Relaxed surfaces of AcBiOS2 (P4/nmm)

Miller indices refer to the conventional cell with roughly a = 4.1 Å, c = 14.2 Å. A slab's termination, or an adsorbate's site, needn't be the most stable one. Unless it was free, the lattice is the bulk crystal's, which may come from another functional.

A (001) slab (2 Ac, 2 Bi, 2 O and 4 S atoms), relaxed in r2SCAN+rVV10 with the first 4 atoms held:
10
Lattice="4.1087 0 0 0 4.1087 0 0 0 26.7813" pbc="T T F"
Ac 1.027 1.027 12.058
O 3.082 1.027 13.391
O 1.027 3.082 13.391
Ac 3.082 3.082 14.724
S 1.027 1.027 8.073
Bi 3.082 3.082 8.194
S 3.082 3.082 10.643
S 1.027 1.027 16.138
Bi 1.027 1.027 18.587
S 3.082 3.082 18.708
